Relaxed structures: P42/mnm MgF2(110) on Fm-3m LiF(100)

2 cells of MgF2(110) on 5 of LiF(100), with [1-10] along [01-3]; the film is strained by +3.6% and −3.3% in the plane and −0.7% along its normal. The learned potential PET-MAD placed the film on the substrate, for up to three pairs of terminations. DFT then relaxed up to 6 Å on each side of the interface, with the rest of the substrate held and the rest of the film rigid, and the same atoms of each slab alone.

The interface (93 F, 45 Li and 24 Mg atoms), relaxed in r2SCAN+rVV10:
162
Lattice="2.8046 5.6093 0 -5.6093 2.8046 0 0 0 50.4" pbc="T T F"
F -1.398 1.402 7.014
F -4.202 4.207 7.014
F -1.398 4.207 7.014
F 1.407 4.207 7.014
F -1.398 7.011 7.014
Li -2.803 2.803 7.097
Li 0.001 2.803 7.097
Li -2.803 5.607 7.097
Li 0.001 5.607 7.097
Li -2.803 8.412 7.097
Li -1.398 1.404 9.03
F -5.607 2.804 9.041
F -2.802 2.804 9.041
F 0.003 2.804 9.041
Li -4.203 4.209 9.03
Li -1.398 4.209 9.03
Li 1.407 4.209 9.03
F -2.802 5.609 9.041
F 0.003 5.609 9.041
Li -1.398 7.013 9.03
Li 0 0 11.03
F -1.402 1.402 11.03
Li -2.805 2.805 11.03
Li 0 2.805 11.03
F -4.207 4.207 11.03
F -1.402 4.207 11.03
F 1.402 4.207 11.03
Li -2.805 5.609 11.03
Li 0 5.609 11.03
F -1.402 7.012 11.03
F 0 0 13.013
Li -1.402 1.402 13.013
F -2.805 2.805 13.013
F 0 2.805 13.013
Li -4.207 4.207 13.013
Li -1.402 4.207 13.013
Li 1.402 4.207 13.013
F -2.805 5.609 13.013
F 0 5.609 13.013
Li -1.402 7.012 13.013
Li 0 0 14.996
F -1.402 1.402 14.996
Li -2.805 2.805 14.996
Li 0 2.805 14.996
F -4.207 4.207 14.996
F -1.402 4.207 14.996
F 1.402 4.207 14.996
Li -2.805 5.609 14.996
Li 0 5.609 14.996
F -1.402 7.012 14.996
F 0 0 16.98
Li -1.402 1.402 16.98
F -2.805 2.805 16.98
F 0 2.805 16.98
Li -4.207 4.207 16.98
Li -1.402 4.207 16.98
Li 1.402 4.207 16.98
F -2.805 5.609 16.98
F 0 5.609 16.98
Li -1.402 7.012 16.98
F -1.407 1.409 18.974
Li -2.806 2.794 18.968
Li -0.001 2.806 18.969
F -4.2 4.212 18.952
F -1.409 4.206 18.952
F 1.407 4.203 18.974
Li -2.806 5.623 18.97
Li 0.005 5.615 18.977
Li 2.797 5.607 18.977
F -1.403 7.013 18.975
F -5.57 2.83 20.939
Li -4.199 4.207 20.86
Li -1.413 4.21 20.86
F -0.042 5.59 20.941
Li -1.397 1.402 20.988
F 0.001 2.809 20.97
F -2.787 2.867 21.018
Li 1.391 4.217 20.988
F -2.824 5.552 21.027
Li -1.401 7.016 20.982
F -1.289 1.38 22.849
F -1.406 7.016 22.825
F 1.294 4.247 22.852
Li -0.001 2.813 23.064
Li 2.734 5.55 23.068
Li 0.064 5.675 23.08
Li -2.883 5.841 23.217
Li -2.722 2.561 23.264
F -1.407 3.856 23.825
F -4.199 4.596 23.831
F -0.029 6.267 24.826
F -2.762 7.852 24.831
F -0.61 1.799 25.886
F -3.258 3.106 25.901
Mg -1.352 3.65 25.868
F 0.617 3.89 25.869
Mg -4.25 4.838 25.864
F -2.342 5.381 25.88
Mg 1.406 5.649 26.023
Mg -1.402 7.05 26.027
F -0.024 6.296 27.289
F -2.779 7.799 27.291
F -1.375 3.599 27.876
F -4.223 4.903 27.875
F -0.863 1.149 29.2
F -3.639 2.537 29.2
Mg 0.005 2.848 29.167
Mg -2.8 4.251 29.171
F 0.872 4.547 29.207
F -1.961 5.964 29.206
Mg -0.003 6.339 29.224
Mg -2.793 7.77 29.225
F -1.397 3.55 30.466
F -4.202 4.952 30.466
F 0.004 6.354 31.16
F -2.801 7.756 31.16
F -0.545 1.754 32.422
F -3.35 3.156 32.422
Mg -1.398 3.55 32.422
F 0.554 3.944 32.422
Mg -4.202 4.953 32.422
F -2.251 5.346 32.422
Mg 1.407 5.654 32.422
Mg -1.398 7.056 32.422
F 0.005 6.354 33.685
F -2.8 7.757 33.685
F -1.399 3.55 34.379
F -4.203 4.952 34.379
F -0.848 1.139 35.641
F -3.653 2.542 35.641
Mg 0.004 2.849 35.641
Mg -2.8 4.251 35.641
F 0.857 4.558 35.641
F -1.948 5.961 35.641
Mg 0.004 6.355 35.641
Mg -2.8 7.757 35.641
F -1.397 3.55 36.904
F -4.202 4.952 36.904
F 0.004 6.354 37.598
F -2.801 7.756 37.598
Mg 1.407 5.653 38.824
Mg -1.398 7.056 38.824
F -0.547 1.747 38.866
F -3.352 3.15 38.866
Mg -1.399 3.549 38.912
F 0.555 3.95 38.874
Mg -4.204 4.951 38.912
F -2.25 5.352 38.874
F 0.008 6.36 40.107
F -2.797 7.762 40.107
F -1.402 3.542 40.876
F -4.207 4.944 40.876
Mg 0.004 6.353 42.007
Mg -2.8 7.755 42.007
F -0.869 1.099 42.234
F -3.674 2.501 42.234
F 0.877 4.593 42.205
F -1.927 5.995 42.205
Mg 0.006 2.846 42.291
Mg -2.799 4.248 42.291
F -1.388 3.562 43.408
F -4.192 4.965 43.408

The strained slab of P42/mnm MgF2(110) alone (48 F and 24 Mg atoms), relaxed in r2SCAN+rVV10:
72
Lattice="2.8046 5.6093 0 -5.6093 2.8046 0 0 0 32" pbc="T T F"
F 0.049 6.451 6.626
F -2.751 7.861 6.627
F 0.534 3.908 7.704
F -2.275 5.312 7.704
Mg 1.409 5.664 7.725
Mg -1.395 7.067 7.725
F -0.528 1.794 7.929
F -3.328 3.195 7.929
Mg -1.394 3.562 8.014
Mg -4.201 4.96 8.014
F -0.031 6.288 9.15
F -2.833 7.694 9.15
F -1.372 3.605 9.919
F -4.178 5.005 9.918
F -0.843 1.158 11.122
F -3.647 2.56 11.122
Mg 0.005 6.358 11.113
Mg -2.8 7.761 11.112
Mg 0.01 2.863 11.201
Mg -2.794 4.266 11.201
F 0.862 4.567 11.187
F -1.943 5.969 11.187
F -1.397 3.555 12.429
F -4.201 4.957 12.429
F 0.004 6.359 13.123
F -2.8 7.761 13.123
F -0.545 1.759 14.386
F -3.349 3.161 14.386
Mg -1.397 3.555 14.386
F 0.555 3.949 14.386
Mg -4.202 4.957 14.386
F -2.25 5.351 14.386
Mg 1.407 5.658 14.386
Mg -1.397 7.061 14.386
F 0.005 6.359 15.649
F -2.799 7.762 15.649
F -1.398 3.554 16.343
F -4.203 4.957 16.343
F -0.848 1.144 17.605
F -3.652 2.546 17.605
Mg 0.005 2.854 17.605
Mg -2.8 4.256 17.605
F 0.858 4.563 17.605
F -1.947 5.965 17.605
Mg 0.005 6.36 17.605
Mg -2.8 7.762 17.605
F -1.397 3.555 18.868
F -4.201 4.957 18.868
F 0.004 6.359 19.562
F -2.8 7.761 19.562
F -0.547 1.752 20.83
F -3.351 3.154 20.83
F 0.555 3.954 20.838
F -2.249 5.357 20.838
Mg 1.407 5.658 20.788
Mg -1.397 7.061 20.788
Mg -1.399 3.554 20.876
Mg -4.203 4.956 20.876
F 0.008 6.365 22.071
F -2.796 7.767 22.071
F -1.402 3.546 22.84
F -4.206 4.949 22.84
Mg 0.005 6.357 23.971
Mg -2.8 7.76 23.971
F -0.868 1.104 24.198
F -3.673 2.506 24.198
F 0.878 4.598 24.169
F -1.927 6 24.169
Mg 0.007 2.851 24.255
Mg -2.798 4.253 24.255
F -1.387 3.567 25.372
F -4.192 4.969 25.372
